Relaxed structures from a DFT study of these cases:
- the reaction Ga* + 3 F* + THF(g) → Ga vacancy + GaF3(THF)(g) at a top Ga atom (originally bonded to 3 F and 2 O) on fluorinated β-Ga2O3(010), with 11.6 F per nm²
- the vacancy left by removing a top Ga atom (originally bonded to 3 F and 2 O) and 3 F on fluorinated β-Ga2O3(010), with 11.6 F per nm²
- a top Ga atom (originally bonded to 3 F and 2 O) carrying 1 THF on fluorinated β-Ga2O3(010), with 11.6 F per nm²
- the reaction Ga* + 3 F* → Ga vacancy + GaF3(g) at a top Ga atom (originally bonded to 3 F and 2 O) on fluorinated β-Ga2O3(010), with 11.6 F per nm²
- the reaction Ga* + THF(g) → Ga(THF)* at a top Ga atom (originally bonded to 3 F and 2 O) on fluorinated β-Ga2O3(010), with 11.6 F per nm²
- the reaction Ga(THF)* + 3 F* → Ga vacancy + GaF3(THF)(g) at a top Ga atom (originally bonded to 3 F and 2 O) on fluorinated β-Ga2O3(010), with 11.6 F per nm²

They can include metastable forms and reference structures, such as a clean host or a free molecule. Learned potentials proposed many of the starting structures, and made any amorphous part.

A slab (C4F32Ga48H8O57), relaxed in r2SCAN+rVV10 with the first 48 atoms held:
149
Lattice="11.595 0 0 -2.9132 11.8541 0 0 0 30" pbc="T T F"
F 0.421 1.846 6.002
F 6.207 1.847 6.006
F 2.45 10.017 6.001
F 8.243 10.016 6
F 1.438 5.93 6.186
F 7.235 5.929 6.186
F 4.337 5.929 6.371
F 10.134 5.93 6.371
Ga 0.072 5.023 7.224
Ga 5.868 5.022 7.224
Ga 2.802 6.839 7.224
Ga 8.6 6.838 7.224
F 1.545 0.019 7.572
F 7.342 0.02 7.572
Ga 1.18 1.976 7.566
Ga 6.975 1.976 7.567
O 1.456 3.825 7.609
F 4.438 3.794 7.647
O 7.253 3.825 7.608
F 10.237 3.793 7.646
O 1.418 8.035 7.608
O 7.216 8.034 7.609
F -1.565 8.067 7.646
F 4.232 8.066 7.645
Ga 1.692 9.885 7.566
Ga 7.489 9.884 7.566
F 1.327 11.842 7.574
F 7.126 11.844 7.573
O 0.003 5.939 8.832
O 2.871 5.923 8.832
O 5.801 5.938 8.832
O 8.669 5.922 8.832
O 2.711 2.022 8.922
O 8.508 2.022 8.923
Ga 2.882 4.02 8.894
Ga 8.68 4.019 8.893
Ga -0.009 7.841 8.893
Ga 5.79 7.84 8.894
O 0.161 9.838 8.921
O 5.959 9.839 8.92
Ga 4.268 1.071 9.055
Ga 10.066 1.071 9.054
O 0.104 1.823 9.086
O 5.9 1.823 9.087
O 2.77 10.037 9.085
O 8.567 10.038 9.085
Ga -1.396 10.79 9.053
Ga 4.402 10.79 9.053
Ga -0.035 4.849 10.32
Ga 5.764 4.844 10.318
Ga 2.906 7.017 10.315
Ga 8.712 7.01 10.321
O 4.158 3.968 10.376
O 9.956 3.967 10.373
O -1.283 7.899 10.374
O 4.514 7.893 10.374
O 1.54 3.849 10.47
O 7.334 3.841 10.471
O 1.339 8.025 10.47
O 7.134 8.005 10.466
O 4.265 0.08 10.615
O 10.065 0.056 10.585
Ga 1.345 1.86 10.562
Ga 7.131 1.851 10.566
Ga 1.528 10.021 10.567
Ga 7.328 9.999 10.556
O -1.395 11.804 10.581
O 4.413 11.796 10.585
O 0.059 5.886 11.85
Ga 2.986 4.08 11.89
Ga 8.78 4.067 11.888
O 5.86 5.858 11.864
O 2.813 5.996 11.855
O 8.606 5.98 11.856
Ga -0.105 7.805 11.893
Ga 5.694 7.772 11.885
O 2.792 2.085 11.999
O 8.591 2.08 11.981
O 0.085 9.797 11.987
O 5.886 9.765 11.98
Ga 10.162 1.078 12.125
O 5.97 1.946 12.092
O 0.168 1.967 12.078
O 2.688 9.934 12.091
O 8.505 9.883 12.07
Ga -1.493 10.78 12.118
Ga 4.315 10.771 12.124
Ga 4.36 1.069 12.199
O 4.207 4.114 13.392
O 10.016 4.117 13.372
Ga 5.851 4.84 13.391
Ga 0.043 4.886 13.382
Ga 2.81 7.039 13.368
Ga 8.618 6.982 13.392
O -1.352 7.741 13.367
O 4.464 7.737 13.363
O 1.595 3.935 13.507
O 7.414 3.902 13.53
O 7.06 7.928 13.522
O 1.243 7.961 13.508
Ga 7.233 9.934 13.546
O 1.453 0.011 13.605
Ga 1.444 1.915 13.556
Ga 7.252 1.884 13.562
Ga 1.436 9.991 13.599
O 4.391 11.84 13.615
O 7.232 11.837 13.61
O 4.336 0.047 13.754
F 5.734 2.124 14.806
O 8.678 2.095 14.841
F -0.115 2.154 14.815
F 2.755 5.969 14.848
O -0.004 9.744 14.839
F 3.002 9.658 14.754
F 8.777 9.699 14.804
O 2.814 2.15 14.868
Ga 8.928 3.946 14.876
Ga 3.062 4.001 14.865
F 0.076 5.936 14.885
F 5.886 5.908 14.887
F 8.584 5.914 14.882
Ga -0.265 7.901 14.876
Ga 5.545 7.873 14.877
O 5.836 9.719 14.854
Ga 10.074 0.902 15.214
Ga -1.4 10.934 15.2
Ga 4.47 10.905 15.22
Ga 4.228 1.013 15.394
F 0.004 -0.001 16.072
F 3.11 11.718 16.138
F -0.133 11.822 16.276
F 5.885 11.837 16.275
F 9.562 4.088 16.5
F 3.621 4.252 16.509
F 4.85 7.732 16.474
F -0.975 7.761 16.467
H 5.749 3.379 17.113
O 4.532 1.695 17.183
H 6.592 1.806 17.327
C 5.742 2.414 17.62
H 2.578 2.237 17.65
C 3.451 1.861 18.177
H 3.254 0.869 18.58
H 3.802 3.846 18.914
C 5.53 2.559 19.107
C 4.026 2.819 19.199
H 6.125 3.375 19.515
H 5.801 1.635 19.621
H 3.623 2.625 20.192

A slab (C4F32Ga48H8O57), relaxed in r2SCAN+rVV10 with the first 48 atoms held:
149
Lattice="11.595 0 0 -2.9132 11.8541 0 0 0 30" pbc="T T F"
F 0.421 1.846 6.002
F 6.207 1.847 6.006
F 2.45 10.017 6.001
F 8.243 10.016 6
F 1.438 5.93 6.186
F 7.235 5.929 6.186
F 4.337 5.929 6.371
F 10.134 5.93 6.371
Ga 0.072 5.023 7.224
Ga 5.868 5.022 7.224
Ga 2.802 6.839 7.224
Ga 8.6 6.838 7.224
F 1.545 0.019 7.572
F 7.342 0.02 7.572
Ga 1.18 1.976 7.566
Ga 6.975 1.976 7.567
O 1.456 3.825 7.609
F 4.438 3.794 7.647
O 7.253 3.825 7.608
F 10.237 3.793 7.646
O 1.418 8.035 7.608
O 7.216 8.034 7.609
F -1.565 8.067 7.646
F 4.232 8.066 7.645
Ga 1.692 9.885 7.566
Ga 7.489 9.884 7.566
F 1.327 11.842 7.574
F 7.126 11.844 7.573
O 0.003 5.939 8.832
O 2.871 5.923 8.832
O 5.801 5.938 8.832
O 8.669 5.922 8.832
O 2.711 2.022 8.922
O 8.508 2.022 8.923
Ga 2.882 4.02 8.894
Ga 8.68 4.019 8.893
Ga -0.009 7.841 8.893
Ga 5.79 7.84 8.894
O 0.161 9.838 8.921
O 5.959 9.839 8.92
Ga 4.268 1.071 9.055
Ga 10.066 1.071 9.054
O 0.104 1.823 9.086
O 5.9 1.823 9.087
O 2.77 10.037 9.085
O 8.567 10.038 9.085
Ga -1.396 10.79 9.053
Ga 4.402 10.79 9.053
Ga -0.034 4.849 10.32
Ga 5.764 4.844 10.317
Ga 2.906 7.017 10.314
Ga 8.713 7.01 10.321
O 4.157 3.968 10.377
O 9.957 3.967 10.375
O -1.282 7.899 10.375
O 4.515 7.893 10.374
O 1.54 3.849 10.472
O 7.334 3.841 10.471
O 1.339 8.025 10.47
O 7.135 8.005 10.466
O 4.265 0.081 10.615
O 10.066 0.057 10.585
Ga 1.344 1.86 10.563
Ga 7.131 1.853 10.564
Ga 1.528 10.022 10.567
Ga 7.329 9.999 10.557
O -1.395 11.805 10.582
O 4.413 11.797 10.584
Ga 2.986 4.08 11.892
Ga 8.783 4.067 11.891
O 0.057 5.884 11.852
O 5.861 5.857 11.863
O 2.812 5.996 11.854
O 8.608 5.98 11.856
Ga -0.103 7.805 11.894
Ga 5.695 7.772 11.885
O 2.793 2.086 12.001
O 8.592 2.081 11.981
O 0.085 9.798 11.987
O 5.887 9.765 11.978
Ga 10.164 1.078 12.125
O 5.97 1.947 12.09
O 0.169 1.967 12.081
O 2.689 9.932 12.09
O 8.506 9.883 12.07
Ga -1.493 10.781 12.119
Ga 4.316 10.77 12.12
Ga 4.36 1.069 12.199
O 4.205 4.116 13.396
O 10.013 4.119 13.383
Ga 5.849 4.841 13.391
Ga 0.042 4.885 13.385
Ga 2.81 7.043 13.364
Ga 8.619 6.986 13.389
O -1.351 7.745 13.366
O 4.466 7.738 13.362
O 1.594 3.932 13.511
O 7.412 3.904 13.529
O 7.06 7.929 13.52
O 1.242 7.963 13.505
Ga 7.233 9.933 13.546
O 1.453 0.011 13.608
Ga 1.447 1.914 13.56
Ga 7.254 1.883 13.556
Ga 1.436 9.99 13.597
O 4.391 11.839 13.612
O 7.231 11.836 13.609
O 4.337 0.045 13.753
F 5.735 2.127 14.798
O 8.679 2.094 14.835
F -0.114 2.152 14.818
F 2.755 5.976 14.842
O -0.002 9.745 14.843
F 3.004 9.652 14.751
F 8.778 9.699 14.803
O 2.825 2.147 14.87
Ga 3.058 4.002 14.869
Ga 8.913 3.95 14.881
F 0.074 5.938 14.887
F 5.887 5.908 14.887
F 8.586 5.923 14.88
Ga -0.267 7.903 14.877
Ga 5.545 7.872 14.877
O 5.835 9.718 14.853
Ga 10.07 0.899 15.214
Ga -1.4 10.935 15.205
Ga 4.467 10.904 15.215
Ga 4.235 1.005 15.396
F 3.093 11.714 16.121
F 8.676 11.85 16.073
F -0.141 11.827 16.284
F 5.877 11.833 16.271
F 9.46 4.086 16.536
F 3.551 4.274 16.527
F 4.858 7.726 16.477
F -0.98 7.761 16.467
H 6.543 2.221 16.968
O 4.554 1.697 17.181
H 2.637 2.305 17.62
C 5.839 2.069 17.779
H 5.442 4.168 17.929
C 3.5 1.946 18.173
H 6.166 1.229 18.396
H 3.274 0.991 18.645
C 5.49 3.298 18.581
C 4.094 2.973 19.14
H 3.475 3.866 19.187
H 6.223 3.481 19.365
H 4.166 2.544 20.14

A slab (C4F32Ga48H8O57), relaxed in r2SCAN+rVV10 with the first 48 atoms held:
149
Lattice="11.595 0 0 -2.9132 11.8541 0 0 0 30" pbc="T T F"
F 0.421 1.846 6.002
F 6.207 1.847 6.006
F 2.45 10.017 6.001
F 8.243 10.016 6
F 1.438 5.93 6.186
F 7.235 5.929 6.186
F 4.337 5.929 6.371
F 10.134 5.93 6.371
Ga 0.072 5.023 7.224
Ga 5.868 5.022 7.224
Ga 2.802 6.839 7.224
Ga 8.6 6.838 7.224
F 1.545 0.019 7.572
F 7.342 0.02 7.572
Ga 1.18 1.976 7.566
Ga 6.975 1.976 7.567
O 1.456 3.825 7.609
F 4.438 3.794 7.647
O 7.253 3.825 7.608
F 10.237 3.793 7.646
O 1.418 8.035 7.608
O 7.216 8.034 7.609
F -1.565 8.067 7.646
F 4.232 8.066 7.645
Ga 1.692 9.885 7.566
Ga 7.489 9.884 7.566
F 1.327 11.842 7.574
F 7.126 11.844 7.573
O 0.003 5.939 8.832
O 2.871 5.923 8.832
O 5.801 5.938 8.832
O 8.669 5.922 8.832
O 2.711 2.022 8.922
O 8.508 2.022 8.923
Ga 2.882 4.02 8.894
Ga 8.68 4.019 8.893
Ga -0.009 7.841 8.893
Ga 5.79 7.84 8.894
O 0.161 9.838 8.921
O 5.959 9.839 8.92
Ga 4.268 1.071 9.055
Ga 10.066 1.071 9.054
O 0.104 1.823 9.086
O 5.9 1.823 9.087
O 2.77 10.037 9.085
O 8.567 10.038 9.085
Ga -1.396 10.79 9.053
Ga 4.402 10.79 9.053
Ga -0.036 4.849 10.32
Ga 5.763 4.843 10.317
Ga 2.907 7.018 10.315
Ga 8.715 7.01 10.321
O 4.155 3.97 10.379
O 9.955 3.965 10.375
O -1.282 7.902 10.374
O 4.516 7.892 10.375
O 7.332 3.838 10.472
O 1.54 3.852 10.469
O 1.34 8.027 10.47
O 7.135 8.003 10.464
O 4.263 0.082 10.615
O 10.066 0.054 10.583
Ga 7.131 1.847 10.566
Ga 1.347 1.863 10.558
Ga 1.529 10.022 10.569
Ga 7.329 9.997 10.555
O -1.395 11.808 10.578
O 4.414 11.792 10.589
O 0.052 5.889 11.847
Ga 2.982 4.086 11.895
Ga 8.778 4.062 11.891
O 5.859 5.853 11.865
O 2.812 6.002 11.857
O 8.608 5.975 11.853
Ga -0.103 7.81 11.894
Ga 5.699 7.769 11.886
O 2.792 2.089 11.999
O 8.591 2.076 11.98
O 0.088 9.8 11.988
O 5.891 9.763 11.981
Ga 10.163 1.075 12.12
O 5.974 1.933 12.096
O 0.163 1.976 12.07
O 2.688 9.942 12.093
O 8.512 9.878 12.064
Ga -1.49 10.782 12.113
Ga 4.32 10.77 12.134
Ga 4.358 1.068 12.2
O 4.196 4.119 13.405
O 10.004 4.121 13.385
Ga 5.844 4.834 13.391
Ga 0.029 4.895 13.382
Ga 2.813 7.049 13.369
Ga 8.624 6.978 13.387
O -1.347 7.741 13.37
O 4.47 7.738 13.365
Ga 1.433 1.927 13.543
O 7.403 3.891 13.534
O 1.585 3.95 13.498
O 7.065 7.918 13.51
O 1.244 7.965 13.509
Ga 7.245 9.929 13.54
O 1.46 0.02 13.595
Ga 7.259 1.865 13.563
Ga 1.448 9.996 13.609
O 4.404 11.822 13.637
O 7.248 11.834 13.602
O 4.332 0.055 13.766
F 3.004 9.671 14.746
F 5.726 2.085 14.793
O 8.685 2.084 14.833
F -0.114 2.169 14.811
F 8.786 9.693 14.793
O 0 9.752 14.844
O 2.785 2.178 14.861
Ga 8.903 3.941 14.883
Ga 3.034 4.029 14.876
F 0.068 5.938 14.89
F 5.891 5.901 14.889
F 8.585 5.919 14.88
F 2.748 5.987 14.856
Ga -0.261 7.907 14.88
Ga 5.558 7.861 14.876
O 5.871 9.701 14.86
Ga 10.097 0.905 15.206
Ga -1.399 10.938 15.189
Ga 4.527 10.886 15.25
Ga 4.17 1.056 15.373
F 0.041 0.003 16.059
F 3.288 11.624 16.303
F -0.142 11.85 16.265
F 5.99 11.822 16.287
F 9.426 4.084 16.545
F 3.596 4.242 16.521
F 4.851 7.729 16.469
F -0.944 7.775 16.483
H 5.63 3.43 16.896
O 4.632 1.635 17.159
H 6.689 1.997 17.177
C 5.779 2.522 17.469
H 1.354 11.681 18.138
C 4.238 0.887 18.374
H 3.219 1.197 18.599
C 5.662 2.709 18.959
H 4.893 3.451 19.181
H 6.101 0.642 19.421
C 5.242 1.315 19.424
H 6.607 3.037 19.39
H 4.799 1.31 20.419

A slab (C4F32Ga48H8O57), relaxed in r2SCAN+rVV10 with the first 48 atoms held:
149
Lattice="11.595 0 0 -2.9132 11.8541 0 0 0 30" pbc="T T F"
F 0.421 1.846 6.002
F 6.207 1.847 6.006
F 2.45 10.017 6.001
F 8.243 10.016 6
F 1.438 5.93 6.186
F 7.235 5.929 6.186
F 4.337 5.929 6.371
F 10.134 5.93 6.371
Ga 0.072 5.023 7.224
Ga 5.868 5.022 7.224
Ga 2.802 6.839 7.224
Ga 8.6 6.838 7.224
F 1.545 0.019 7.572
F 7.342 0.02 7.572
Ga 1.18 1.976 7.566
Ga 6.975 1.976 7.567
O 1.456 3.825 7.609
F 4.438 3.794 7.647
O 7.253 3.825 7.608
F 10.237 3.793 7.646
O 1.418 8.035 7.608
O 7.216 8.034 7.609
F -1.565 8.067 7.646
F 4.232 8.066 7.645
Ga 1.692 9.885 7.566
Ga 7.489 9.884 7.566
F 1.327 11.842 7.574
F 7.126 11.844 7.573
O 0.003 5.939 8.832
O 2.871 5.923 8.832
O 5.801 5.938 8.832
O 8.669 5.922 8.832
O 2.711 2.022 8.922
O 8.508 2.022 8.923
Ga 2.882 4.02 8.894
Ga 8.68 4.019 8.893
Ga -0.009 7.841 8.893
Ga 5.79 7.84 8.894
O 0.161 9.838 8.921
O 5.959 9.839 8.92
Ga 4.268 1.071 9.055
Ga 10.066 1.071 9.054
O 0.104 1.823 9.086
O 5.9 1.823 9.087
O 2.77 10.037 9.085
O 8.567 10.038 9.085
Ga -1.396 10.79 9.053
Ga 4.402 10.79 9.053
Ga -0.034 4.849 10.319
Ga 5.764 4.844 10.317
Ga 2.906 7.017 10.316
Ga 8.712 7.01 10.322
O 4.158 3.968 10.373
O 9.957 3.968 10.373
O -1.282 7.898 10.375
O 4.513 7.893 10.374
O 1.54 3.848 10.47
O 7.334 3.841 10.471
O 1.339 8.025 10.47
O 7.134 8.006 10.466
O 4.265 0.081 10.616
O 10.066 0.056 10.586
Ga 1.345 1.859 10.563
Ga 7.131 1.851 10.565
Ga 1.528 10.022 10.568
Ga 7.329 9.999 10.556
O -1.395 11.804 10.581
O 4.414 11.796 10.584
Ga 2.987 4.078 11.887
Ga 8.783 4.067 11.888
O 0.061 5.884 11.85
O 5.863 5.861 11.861
O 2.812 5.994 11.855
O 8.607 5.98 11.857
Ga -0.104 7.804 11.894
Ga 5.692 7.773 11.886
O 2.794 2.083 12.001
O 8.592 2.081 11.98
O 0.085 9.796 11.988
O 5.884 9.765 11.98
Ga 10.164 1.079 12.125
O 5.971 1.944 12.09
O 0.17 1.969 12.08
O 2.687 9.936 12.094
O 8.505 9.883 12.071
Ga -1.494 10.78 12.117
Ga 4.315 10.773 12.124
Ga 4.361 1.067 12.204
O 4.216 4.113 13.377
O 10.02 4.115 13.372
Ga 5.856 4.844 13.388
Ga 0.049 4.88 13.381
Ga 2.809 7.031 13.372
Ga 8.617 6.984 13.391
O -1.351 7.739 13.367
O 4.461 7.735 13.365
O 1.603 3.931 13.508
O 7.416 3.902 13.529
O 7.059 7.93 13.522
O 1.246 7.96 13.511
Ga 7.228 9.935 13.545
O 1.451 0.012 13.604
Ga 1.449 1.917 13.561
Ga 7.252 1.886 13.559
Ga 1.435 9.992 13.601
O 4.39 11.843 13.614
O 7.23 11.838 13.609
O 4.331 0.048 13.761
F 5.721 2.126 14.791
O 8.678 2.096 14.84
F -0.115 2.153 14.816
O -0.009 9.739 14.837
F 2.999 9.667 14.765
F 8.773 9.695 14.804
O 2.817 2.151 14.882
Ga 8.933 3.946 14.876
Ga 3.09 3.995 14.861
F 0.078 5.933 14.883
F 5.893 5.913 14.882
F 8.588 5.915 14.88
F 2.752 5.957 14.852
Ga -0.264 7.897 14.876
Ga 5.544 7.876 14.878
O 5.829 9.722 14.851
Ga 10.072 0.901 15.214
Ga -1.406 10.928 15.194
Ga 4.464 10.914 15.221
Ga 4.234 1.011 15.411
F 3.101 11.745 16.129
F 8.679 11.85 16.07
F -0.138 11.812 16.266
F 5.88 11.836 16.274
F 9.558 4.086 16.505
F 3.769 4.251 16.46
F 4.854 7.731 16.477
F -0.967 7.755 16.47
H 6.049 3.03 16.857
O 4.514 1.672 17.229
C 5.728 2.392 17.674
H 2.752 2.597 17.831
H 6.477 1.628 17.879
C 3.433 1.841 18.218
H 2.936 0.882 18.311
H 4.902 4.138 18.606
C 5.284 3.16 18.899
C 4.161 2.293 19.463
H 6.109 3.295 19.599
H 4.566 1.432 19.999
H 3.498 2.841 20.132

A molecule (C4F3GaH8O), relaxed in r2SCAN+rVV10:
17
C4F3GaH8O
Ga -2.014 0.081 -0.988
F -1.882 1.527 -0.004
F -1.713 0.302 -2.691
F -3.21 -1.06 -0.446
O -0.338 -0.825 -0.456
C -0.133 -0.907 0.992
C 0.747 0.291 1.355
C 1.271 0.824 0.001
C 0.899 -0.26 -0.993
H 0.359 -1.863 1.177
H -1.12 -0.91 1.45
H 0.167 1.057 1.864
H 1.559 -0.022 2.011
H 0.762 1.752 -0.255
H 2.345 1.006 0.009
H 1.625 -1.075 -1.023
H 0.676 0.08 -2.002
